Relaxed structures: C2/c Y2GeO5(20-1) on R-3m RbErO2(0001)

2 cells of Y2GeO5(20-1) on 12 of RbErO2(0001), with [010] along [11-20]; the film is strained by +0.7% and −1.6% in the plane and +0.4% along its normal. The learned potential PET-MAD placed the film on the substrate, for up to three pairs of terminations. DFT then relaxed up to 6 Å on each side of the interface, with the rest of the substrate held and the rest of the film rigid, and the same atoms of each slab alone.

The interface (36 Er, 20 Ge, 172 O, 36 Rb and 40 Y atoms), relaxed in r2SCAN+rVV10:
304
Lattice="-3.4247 5.9318 0 -15.4114 -8.8978 0 0 0 53.76" pbc="T T F"
Rb -13.827 -6.007 7.129
Rb -15.539 -3.042 7.129
Rb -8.69 -3.042 7.129
Rb -10.402 -0.076 7.129
Rb -3.553 -0.076 7.129
Rb -5.265 2.89 7.129
O -12.053 -6.956 8.973
O -13.765 -3.99 8.973
O -6.916 -3.99 8.973
O -8.628 -1.024 8.973
O -1.778 -1.024 8.973
O -3.491 1.942 8.973
O -15.37 -6.893 9.08
O -17.083 -3.927 9.08
O -10.233 -3.927 9.08
O -11.946 -0.961 9.08
O -5.096 -0.961 9.08
O -6.808 2.005 9.08
Er -11.981 -4.937 10.078
Er -13.694 -1.972 10.078
Er -6.844 -1.972 10.078
Er -8.556 0.994 10.078
Er -1.707 0.994 10.078
Er -3.419 3.96 10.078
Er -13.713 -7.915 10.226
Er -15.426 -4.949 10.226
Er -8.576 -4.949 10.226
Er -10.289 -1.983 10.226
Er -3.439 -1.983 10.226
Er -5.152 0.983 10.226
O -10.312 -5.951 11.309
O -12.025 -2.985 11.309
O -5.175 -2.985 11.309
O -6.888 -0.019 11.309
O -0.038 -0.019 11.309
O -1.751 2.947 11.309
O -13.678 -5.916 11.361
O -15.39 -2.95 11.361
O -8.541 -2.95 11.361
O -10.253 0.016 11.361
O -3.403 0.016 11.361
O -5.116 2.982 11.361
Rb -15.411 -6.92 13.412
Rb -11.987 -6.921 13.412
Rb -17.124 -3.955 13.412
Rb -13.699 -3.955 13.412
Rb -10.274 -3.955 13.412
Rb -6.849 -3.955 13.412
Rb -11.987 -0.989 13.412
Rb -8.562 -0.989 13.412
Rb -5.137 -0.989 13.412
Rb -1.712 -0.989 13.412
Rb -6.849 1.977 13.412
Rb -3.425 1.977 13.412
O -13.699 -7.909 15.515
O -15.411 -4.943 15.515
O -11.987 -4.943 15.515
O -8.562 -4.943 15.515
O -13.699 -1.977 15.515
O -10.274 -1.977 15.515
O -6.849 -1.977 15.515
O -3.425 -1.977 15.515
O -8.562 0.989 15.515
O -5.137 0.989 15.515
O -1.712 0.989 15.515
O -3.425 3.955 15.515
Er -13.699 -5.932 16.645
Er -10.274 -5.932 16.645
Er -15.411 -2.966 16.645
Er -11.987 -2.966 16.645
Er -8.562 -2.966 16.645
Er -5.137 -2.966 16.645
Er -10.274 0 16.645
Er -6.849 0 16.645
Er -3.425 0 16.645
Er 0 0 16.645
Er -5.137 2.966 16.645
Er -1.712 2.966 16.645
O -15.411 -6.92 17.775
O -11.987 -6.921 17.775
O -17.124 -3.955 17.775
O -13.699 -3.955 17.775
O -10.274 -3.955 17.775
O -6.849 -3.955 17.775
O -11.987 -0.989 17.775
O -8.562 -0.989 17.775
O -5.137 -0.989 17.775
O -1.712 -0.989 17.775
O -6.849 1.977 17.775
O -3.425 1.977 17.775
Rb -13.699 -7.909 19.878
Rb -15.411 -4.943 19.878
Rb -11.987 -4.943 19.878
Rb -8.562 -4.943 19.878
Rb -13.699 -1.977 19.878
Rb -10.274 -1.977 19.878
Rb -6.849 -1.977 19.878
Rb -3.425 -1.977 19.878
Rb -8.562 0.989 19.878
Rb -5.137 0.989 19.878
Rb -1.712 0.989 19.878
Rb -3.425 3.955 19.878
O -8.594 -2.976 21.948
O -10.303 -0.01 21.942
O -15.385 -8.863 22.041
O -17.088 -5.908 22.036
O -13.735 -5.942 21.965
O -10.24 -5.899 22.004
O -15.444 -2.975 21.958
O -11.949 -2.94 22.006
O -5.111 -2.942 21.989
O -6.824 0.025 21.988
O -3.446 -0.004 21.963
O -5.167 2.963 21.966
Er -11.985 -6.908 23.044
Er -6.843 -3.937 23.029
Er -8.548 -0.978 23.026
Er -13.699 -3.944 23.05
Er -1.705 -0.967 23.082
Er -3.413 1.992 23.075
Er -15.431 -6.919 23.228
Er -17.139 -3.953 23.223
Er -10.291 -3.958 23.183
Er -12.004 -0.989 23.173
Er -5.154 -0.989 23.165
Er -6.862 1.981 23.174
O -12.024 -4.955 24.163
O -13.736 -1.988 24.155
O -6.898 -1.997 24.157
O -8.619 0.963 24.161
O -1.78 0.965 24.23
O -3.478 3.933 24.19
O -13.621 -7.855 24.299
O -15.341 -4.883 24.301
O -8.488 -4.901 24.279
O -10.208 -1.921 24.282
O -3.389 -1.946 24.273
O -5.102 1.028 24.259
Rb -10.12 0.078 26.01
Rb -13.512 -5.819 26.109
Rb -8.446 -2.892 26.076
Rb -15.202 -2.789 26.116
Rb -3.536 -0.003 26.143
Rb -5.07 3.028 26.084
O -11.7 -6.293 28.554
O -5.689 1.164 28.573
O -8.669 -3.727 29.286
O -2.707 3.67 29.329
Y -16.555 -6.753 29.597
O -14.3 -6.736 29.634
Y -10.565 0.649 29.665
O -8.313 0.641 29.65
O -3.074 1.001 29.723
Ge -12.557 -7.103 29.801
Y -10.575 -4.792 29.793
O -12.515 -0.448 29.801
Ge -6.561 0.306 29.777
Y -4.57 2.597 29.881
O -12.372 -3.363 30.093
O -6.357 4.052 30.107
O -15.695 -2.814 30.421
O -6.27 -1.337 30.398
O -10.297 -1.355 30.668
O -0.865 0.167 30.682
Y -14.065 -4.647 30.848
Ge -12.009 -1.798 30.784
Ge -2.568 -0.301 30.774
Y -8.065 2.771 30.834
Y -17.763 -3.835 30.932
Y -8.342 -2.347 30.931
O -12.188 -6.08 31.235
O -6.204 1.312 31.237
O -16.163 -5.461 31.291
O -10.168 1.969 31.306
O -9.899 -3.842 31.811
O -3.913 3.594 31.837
O -12.774 -1.614 32.335
O -3.361 -0.086 32.312
O -14.241 -4.173 32.894
O -4.813 -2.684 32.883
Y -14.966 -1.824 33.063
Y -5.548 -0.339 33.056
O -17.014 -3.396 33.208
O -7.597 -1.91 33.203
Y -16.042 -5.482 33.511
Ge -10.131 -4.247 33.474
Y -10.048 1.938 33.519
Ge -4.138 3.166 33.49
O -15.929 -7.738 33.676
O -9.933 -0.321 33.67
O -11.089 -5.656 33.853
O -5.098 1.757 33.857
O -13.355 -6.839 34.145
O -7.36 0.575 34.149
O -8.614 -4.655 34.205
O -2.62 2.76 34.205
Ge -14.402 -8.222 34.355
Y -11.935 -1.014 34.362
Ge -8.409 -0.807 34.355
Y -2.517 0.469 34.362
O -10.934 -3.091 34.548
O -4.941 4.324 34.548
Y -12.99 -4.606 34.678
Y -6.996 2.808 34.678
O -13.735 -2.333 34.904
O -4.317 -0.85 34.904
O -15.092 -5.103 35.486
O -9.099 2.312 35.486
O -18.035 -2.871 35.973
O -8.617 -1.388 35.973
O -11.736 -1.165 36.549
O -2.318 0.318 36.549
Y -10.121 -2.944 36.771
Y -4.127 4.47 36.771
O -12.447 -3.972 36.899
O -6.454 3.443 36.899
Ge -15.712 -5.008 37.099
Ge -6.294 -3.525 37.099
Y -13.759 -2.092 37.084
Y -4.341 -0.61 37.084
O -12.257 -6.771 37.227
O -6.264 0.643 37.227
O -17.42 -5.28 37.285
O -8.002 -3.797 37.285
O -10.178 -4.979 37.812
O -4.185 2.436 37.812
O -15.342 -3.482 37.868
O -5.924 -1.999 37.868
Ge -11.886 -5.248 38.001
Y -17.261 -2.229 38.015
Y -7.843 -0.746 38.015
Ge -5.893 2.167 38.001
O -15.155 -6.284 38.204
O -9.162 1.13 38.204
Y -11.483 0.104 38.33
Y -2.065 1.587 38.33
O -9.866 -1.676 38.552
O -0.447 -0.193 38.552
O -12.989 -1.454 39.128
O -3.571 0.029 39.128
O -12.502 -5.159 39.615
O -6.509 2.256 39.615
O -13.859 -7.927 40.198
O -7.865 -0.512 40.198
Y -14.604 -5.656 40.423
Y -8.611 1.759 40.423
O -10.662 0.246 40.556
O -1.244 1.729 40.556
Ge -13.191 -2.037 40.746
Y -9.664 -1.83 40.738
Ge -3.773 -0.554 40.746
Y -3.671 5.585 40.738
O -9.56 -4.121 40.893
O -3.566 3.294 40.893
O -14.221 -3.431 40.982
O -4.803 -1.948 40.982
O -16.506 -4.604 41.241
O -7.088 -3.121 41.241
O -11.664 -2.517 41.423
O -2.246 -1.034 41.423
Y -11.554 -4.779 41.587
Ge -8.043 -4.529 41.627
Y -5.561 2.636 41.587
Ge -2.05 2.886 41.627
O -14.003 -0.933 41.896
O -4.585 0.55 41.896
Y -16.05 -2.513 42.06
Y -6.632 -1.03 42.06
O -13.364 -6.089 42.213
O -7.37 1.325 42.213
O -18.234 -2.745 42.773
O -8.816 -1.262 42.773
O -11.705 0.997 43.285
O -2.287 2.48 43.285
O -11.44 -4.806 43.8
O -5.447 2.609 43.8
O -15.414 -4.148 43.868
O -5.996 -2.665 43.868
Y -13.256 -0.495 44.185
Y -3.838 0.988 44.185
Ge -15.59 -8.46 44.314
Y -13.552 -5.595 44.254
Ge -9.597 -1.045 44.314
Y -7.558 1.819 44.254
O -11.302 -1.507 44.395
O -1.884 -0.024 44.395
O -15.343 -1.494 44.705
O -5.925 -0.011 44.705
O -15.237 -6.887 44.985
O -9.244 0.528 44.985
Y -17.022 -5.442 45.277
Y -7.604 -3.959 45.277
Ge -15.051 -3.135 45.325
O -9.1 -2.364 45.344
Ge -5.633 -1.652 45.325
O -3.107 5.051 45.344
O -13.294 -3.456 45.443
Y -11.043 -3.49 45.435
O -3.876 -1.972 45.443
Y -5.05 3.925 45.435
O -9.505 -5.026 45.803
O -3.512 2.389 45.803
O -15.889 -4.005 46.538
O -6.471 -2.522 46.538

The strained slab of C2/c Y2GeO5(20-1) alone (20 Ge, 100 O and 40 Y atoms), relaxed in r2SCAN+rVV10:
160
Lattice="-3.4247 5.9318 0 -15.4114 -8.8978 0 0 0 32" pbc="T T F"
O -11.702 -6.219 7.027
O -5.708 1.195 7.027
O -8.654 -3.712 7.749
O -2.66 3.703 7.749
O -14.294 -6.781 8.119
Y -16.543 -6.743 8.11
O -8.301 0.634 8.119
Y -10.55 0.672 8.11
Ge -12.535 -7.085 8.245
O -12.496 -0.436 8.226
Ge -6.542 0.329 8.245
O -3.078 1.047 8.226
Y -10.557 -4.769 8.268
Y -4.563 2.646 8.268
O -12.355 -3.343 8.555
O -6.361 4.072 8.555
O -15.661 -2.796 8.861
O -6.243 -1.313 8.861
O -10.286 -1.327 9.125
O -0.868 0.156 9.125
Ge -11.996 -1.771 9.232
Ge -2.578 -0.289 9.232
Y -14.04 -4.634 9.296
Y -8.047 2.781 9.296
Y -17.744 -3.802 9.37
Y -8.326 -2.32 9.37
O -12.18 -6.075 9.696
O -6.187 1.34 9.696
O -16.148 -5.429 9.751
O -10.155 1.985 9.751
O -9.882 -3.813 10.264
O -3.889 3.602 10.264
O -12.766 -1.574 10.778
O -3.348 -0.091 10.778
O -14.221 -4.148 11.335
O -4.803 -2.665 11.335
Y -14.956 -1.797 11.503
Y -5.538 -0.314 11.503
O -17.004 -3.368 11.648
O -7.586 -1.885 11.648
Ge -10.118 -4.222 11.924
Ge -4.125 3.193 11.924
Y -16.032 -5.451 11.966
Y -10.039 1.963 11.966
O -15.915 -7.71 12.117
O -9.921 -0.295 12.117
O -11.078 -5.63 12.299
O -5.084 1.785 12.299
O -13.34 -6.815 12.597
O -7.347 0.599 12.597
O -8.602 -4.629 12.651
O -2.608 2.786 12.651
Ge -14.39 -8.196 12.801
Y -11.923 -0.988 12.809
Ge -8.396 -0.781 12.801
Y -2.505 0.495 12.809
O -10.922 -3.065 12.994
O -4.928 4.35 12.994
Y -12.977 -4.581 13.125
Y -6.984 2.834 13.125
O -13.723 -2.308 13.35
O -4.305 -0.825 13.35
O -15.08 -5.077 13.933
O -9.086 2.338 13.933
O -18.023 -2.845 14.419
O -8.604 -1.362 14.419
O -11.724 -1.139 14.996
O -2.306 0.344 14.996
Y -10.108 -2.919 15.218
Y -4.115 4.496 15.218
O -12.435 -3.946 15.346
O -6.441 3.469 15.346
Ge -15.7 -4.982 15.546
Ge -6.282 -3.499 15.546
Y -13.746 -2.067 15.531
Y -4.328 -0.584 15.531
O -12.245 -6.746 15.674
O -17.407 -5.254 15.732
O -7.989 -3.772 15.732
O -6.252 0.669 15.674
O -10.166 -4.954 16.259
O -15.329 -3.457 16.315
O -5.911 -1.974 16.315
O -4.173 2.461 16.259
Ge -11.874 -5.223 16.447
Ge -5.88 2.192 16.447
Y -17.248 -2.204 16.462
Y -7.83 -0.721 16.462
O -15.143 -6.259 16.65
O -9.15 1.156 16.65
Y -11.471 0.13 16.777
Y -2.053 1.613 16.777
O -9.853 -1.65 16.999
O -0.435 -0.167 16.999
O -12.976 -1.429 17.575
O -3.558 0.054 17.575
O -12.49 -5.134 18.062
O -6.496 2.281 18.062
O -13.846 -7.901 18.644
O -7.853 -0.486 18.644
Y -14.592 -5.63 18.87
Y -8.599 1.785 18.87
O -10.65 0.272 19.003
O -1.232 1.755 19.003
Ge -13.179 -2.012 19.193
Y -9.652 -1.805 19.185
Ge -3.761 -0.529 19.193
Y -3.659 5.61 19.185
O -9.547 -4.096 19.34
O -3.554 3.319 19.34
O -14.209 -3.405 19.429
O -4.791 -1.922 19.429
O -16.494 -4.578 19.688
O -7.076 -3.095 19.688
O -11.652 -2.491 19.87
O -2.233 -1.008 19.87
Y -11.542 -4.753 20.034
Y -5.548 2.662 20.034
Ge -8.031 -4.503 20.074
Ge -2.038 2.912 20.074
O -13.991 -0.907 20.343
O -4.573 0.576 20.343
Y -16.038 -2.487 20.507
Y -6.62 -1.004 20.507
O -13.351 -6.064 20.66
O -7.358 1.351 20.66
O -18.222 -2.719 21.219
O -8.803 -1.236 21.219
O -11.692 1.022 21.732
O -2.274 2.505 21.732
O -11.428 -4.781 22.247
O -5.435 2.634 22.247
O -15.402 -4.122 22.315
O -5.984 -2.639 22.315
Y -13.243 -0.469 22.632
Y -3.825 1.014 22.632
Y -13.539 -5.57 22.7
Y -7.546 1.845 22.7
Ge -15.578 -8.434 22.76
O -11.29 -1.481 22.841
Ge -9.585 -1.02 22.76
O -1.872 0.002 22.841
O -15.331 -1.468 23.152
O -5.913 0.014 23.152
O -15.225 -6.861 23.431
O -9.232 0.553 23.431
Y -17.01 -5.416 23.723
Y -7.592 -3.933 23.723
Ge -15.039 -3.11 23.771
O -9.088 -2.339 23.79
Ge -5.621 -1.627 23.771
O -3.095 5.076 23.79
Y -11.031 -3.464 23.881
O -13.281 -3.43 23.89
O -3.863 -1.947 23.89
Y -5.037 3.951 23.881
O -9.493 -5 24.25
O -3.5 2.415 24.25
O -15.877 -3.979 24.984
O -6.459 -2.496 24.984
